Relaxed surfaces of Pd7Se2 (P21/c)

Miller indices refer to the conventional cell with roughly a = 5.5 Å, b = 5.4 Å, c = 9.4 Å, beta = 93.6°. A slab's termination, or an adsorbate's site, needn't be the most stable one. Unless it was free, the lattice is the bulk crystal's, which may come from another functional.

A (001) slab (28 Pd and 8 Se atoms), relaxed in r2SCAN with the first 18 atoms held:
36
Lattice="5.3719 0 0 0 5.5955 0 0 0 32.5124" pbc="T T F"
Pd 0 0 11.873
Pd 2.248 1.609 12.572
Se 1.461 3.993 13.021
Pd 4.843 2.538 13.29
Pd 3.517 5.075 13.836
Pd 0.831 0.221 14.642
Pd 2.157 2.758 15.188
Se 4.147 1.303 15.458
Pd 4.934 3.687 15.907
Pd 2.686 5.296 16.606
Pd 0.438 1.31 17.305
Se 1.225 3.694 17.754
Pd 3.215 2.239 18.023
Pd 4.541 4.776 18.569
Pd 1.855 5.517 19.375
Pd 0.529 2.459 19.921
Se 3.911 1.003 20.191
Pd 3.124 3.387 20.64
Se 1.119 4.13 7.313
Pd 2.666 0.35 7.605
Pd 0.209 1.955 8.209
Pd 2.808 3.005 8.636
Pd 4.918 4.881 8.993
Pd 1.973 0.328 10.124
Se 4.113 1.495 10.192
Pd 0.685 3.014 10.715
Pd 3.33 3.827 11.255
Pd 5.353 4.913 21.38
Pd 2.203 0.984 21.892
Pd 4.919 1.986 22.419
Se 1.553 3.608 22.825
Pd 3.629 4.808 23.615
Pd 0.89 0.014 24.157
Pd 2.783 2.086 24.313
Pd 0.09 2.876 24.884
Se 4.361 0.716 25.479

A (113) slab (70 Pd and 20 Se atoms), relaxed in r2SCAN with the first 26 atoms held:
90
Lattice="7.7568 0 0 2.9722 15.3156 0 0 0 25.5961" pbc="T T F"
Se 5.509 5.248 10.837
Pd 4.811 12.475 10.833
Pd 0.909 2.549 10.897
Se 5.59 0.753 11.271
Se 9.176 11.516 11.93
Pd 6.099 9.72 12.304
Se 1.5 7.021 12.364
Pd 5.169 15.11 12.368
Pd 6.683 3.781 12.562
Pd 3.705 8.103 12.551
Pd 10.333 13.597 12.643
Pd 4.216 2.371 12.756
Pd 1.644 4.611 12.798
Pd 6.829 6.852 12.84
Pd 7.009 12.269 12.798
Pd 7.34 1.12 13.045
Pd 4.362 5.442 13.034
Pd 3.684 10.942 12.953
Se 1.788 2.201 13.232
Pd 8.848 9.428 13.228
Pd 7.918 14.818 13.292
Se 4.841 13.023 13.666
Se 5.456 8.469 14.325
Pd 2.379 6.674 14.699
Se 5.537 3.975 14.759
Pd 9.206 12.064 14.763
Se 6.003 2.087 7.051
Se 8.954 12.986 7.473
Pd 2.933 0.437 7.609
Se 8.855 8.242 7.644
Pd 3.418 14.05 7.823
Pd 3.987 2.966 8.046
Pd 7.001 4.169 7.98
Pd 6.399 9.678 8.021
Pd 0.401 1.55 8.144
Pd 1.794 5.912 8.067
Pd 6.875 6.909 8.156
Pd 9.103 10.592 8.152
Pd 6.566 12.866 8.214
Pd 3.536 8.364 8.285
Pd 4.056 11.39 8.31
Pd 5.609 0.053 8.378
Pd 4.569 5.621 8.559
Se 1.675 3.578 8.673
Se 5.148 14.512 9.47
Pd 9.756 12.73 9.851
Pd 5.94 2.789 10.036
Se 5.142 10.058 9.991
Pd 8.206 8.405 10.137
Pd 7.39 11.111 10.24
Pd 3.299 1.285 10.285
Pd 7.925 5.451 10.427
Pd 2.762 6.777 10.381
Pd 5.43 7.663 10.368
Pd 2.985 15.276 10.405
Pd 2.753 9.849 10.548
Pd 3.282 4.086 10.627
Pd 7.421 13.998 10.615
Pd 7.763 5.137 14.969
Pd 6.596 10.54 14.981
Pd 3.508 14.689 15.048
Pd 5.615 1.559 15.228
Pd 0.527 2.446 15.215
Pd 3.12 3.772 15.169
Pd 3.275 9.263 15.191
Pd 7.746 7.938 15.311
Pd 6.627 13.427 15.356
Pd 2.839 0.818 15.459
Pd 5.105 6.433 15.56
Se 8.875 14.48 15.605
Pd 4.261 11.808 15.745
Se 8.869 10.026 16.126
Se 1.613 5.644 16.923
Pd 6.476 3.602 17.037
Pd 5.436 9.17 17.218
Pd 7.509 0.859 17.311
Pd 9.961 13.148 17.286
Pd 4.17 2.314 17.441
Pd 7.452 11.672 17.382
Pd 4.915 13.947 17.444
Pd 1.495 3.311 17.529
Pd 2.887 7.672 17.453
Pd 4.045 5.053 17.616
Pd 7.058 6.257 17.551
Pd 7.619 14.86 17.575
Pd 2.842 10.489 17.774
Se 2.19 0.981 17.952
Pd 8.112 8.786 17.987
Se 5.063 11.552 18.124
Se 5.042 7.135 18.545

A (10-2) slab (84 Pd and 24 Se atoms), relaxed in r2SCAN with the first 40 atoms held:
108
Lattice="10.7439 0 0 0 14.2054 0 0 0 25.4656" pbc="T T F"
Pd 0 5.861 10.869
Pd 5.372 5.861 10.869
Pd 2.686 12.964 10.869
Pd 8.058 12.964 10.869
Pd 2.248 4.195 11.42
Pd 7.62 4.195 11.42
Pd 0.438 11.298 11.42
Pd 5.81 11.298 11.42
Pd 4.843 3.024 11.503
Pd 10.215 3.024 11.503
Pd 3.215 10.127 11.503
Pd 8.587 10.127 11.503
Se 1.461 2.118 12.674
Se 6.833 2.118 12.674
Pd 1.855 6.781 12.679
Pd 7.227 6.781 12.679
Se 1.225 9.221 12.674
Se 6.597 9.221 12.674
Pd 0.831 13.884 12.679
Pd 6.203 13.884 12.679
Pd 3.517 0.768 12.786
Pd 8.889 0.768 12.786
Se 3.911 5.431 12.792
Se 9.283 5.431 12.792
Pd 4.541 7.871 12.786
Pd 9.913 7.871 12.786
Se 4.147 12.534 12.792
Se 9.519 12.534 12.792
Pd 3.124 3.354 14.046
Pd 8.496 3.354 14.046
Pd 0.529 4.526 13.963
Pd 5.901 4.526 13.963
Pd 4.934 10.457 14.046
Pd 10.306 10.457 14.046
Pd 2.157 11.628 13.963
Pd 7.529 11.628 13.963
Pd 0 1.689 14.597
Pd 5.372 1.689 14.597
Pd 2.686 8.791 14.597
Pd 8.058 8.791 14.597
Pd 7.031 1.982 7.678
Se 2.956 2.539 7.662
Pd 6.399 9.085 7.678
Se 10.474 9.642 7.662
Se 7.661 5.823 7.784
Se 5.768 12.926 7.784
Pd 1.013 1.062 7.949
Pd 1.673 8.165 7.949
Se 9.376 1.789 8.237
Pd 10.035 6.761 8.231
Se 4.054 8.892 8.237
Pd 3.395 13.864 8.231
Pd 5.41 6.698 8.368
Pd 8.02 13.8 8.368
Pd 1.012 3.577 8.941
Pd 1.674 10.68 8.941
Pd 6.316 4.138 8.974
Pd 3.645 4.561 9.049
Se 1.565 5.946 8.993
Pd 7.114 11.241 8.974
Pd 9.785 11.664 9.049
Se 1.121 13.049 8.993
Pd 4.744 1.897 9.068
Pd 9.102 4.086 9.066
Pd 8.686 8.999 9.068
Pd 4.328 11.189 9.066
Pd 7.979 6.576 10.044
Pd 5.45 13.678 10.044
Pd 10.198 0.485 10.225
Pd 3.232 7.587 10.225
Pd 7.275 1.588 10.347
Pd 6.155 8.691 10.347
Pd 2.288 1.548 10.42
Pd 0.398 8.651 10.42
Pd 3.355 6.093 15.071
Pd 10.075 13.196 15.071
Pd 2.088 0.204 15.427
Pd 8.099 0.975 15.374
Pd 7.487 6.005 15.378
Pd 0.598 7.307 15.427
Pd 5.331 8.077 15.374
Pd 5.943 13.107 15.378
Pd 4.455 3.9 16.325
Pd 8.975 11.003 16.325
Pd 1.756 2.808 16.438
Se 0.697 5.035 16.361
Pd 0.93 9.911 16.438
Se 1.988 12.138 16.361
Pd 7.002 3.311 16.453
Pd 6.428 10.414 16.453
Se 3.884 1.543 16.617
Pd 9.712 3.388 16.577
Se 9.546 8.646 16.617
Pd 3.718 10.491 16.577
Pd 10.607 0.788 17.134
Pd 2.822 7.891 17.134
Pd 9.497 6.203 17.219
Pd 3.932 13.306 17.219
Pd 6.101 0.858 17.413
Pd 5.086 6.259 17.373
Pd 7.328 7.961 17.413
Pd 8.343 13.361 17.373
Pd 2.593 5.276 17.679
Pd 0.093 12.379 17.679
Se 7.263 5.339 17.777
Se 6.167 12.442 17.777
Se 8.456 1.629 17.861
Se 4.974 8.732 17.861
